Relaxed crystal structures

TlSc3N2 (P63/mmc), relaxed in r2SCAN:
{"group": "P6_3/mmc", "cell": {"a": 3.253, "c": 19.928}, "sites": [["Sc", "2a", 0, 0, 0], ["Sc", "4f", "1/3", "2/3", 0.1236], ["Tl", "2b", 0, 0, 0.25], ["N", "4f", "1/3", "2/3", 0.5671]]}

TlY3N2 (P63/mmc), relaxed in r2SCAN:
{"group": "P6_3/mmc", "cell": {"a": 3.511, "c": 21.312}, "sites": [["Y", "2a", 0, 0, 0], ["Y", "4f", "1/3", "2/3", 0.1273], ["Tl", "2b", 0, 0, 0.25], ["N", "4f", "1/3", "2/3", 0.5683]]}

Sc3GaN2 (P63/mmc), relaxed in r2SCANh:
{"group": "P6_3/mmc", "cell": {"a": 3.2, "c": 19.217}, "sites": [["Sc", "2a", 0, 0, 0], ["Sc", "4f", "1/3", "2/3", 0.1303], ["Ga", "2b", 0, 0, 0.25], ["N", "4f", "1/3", "2/3", 0.5693]]}
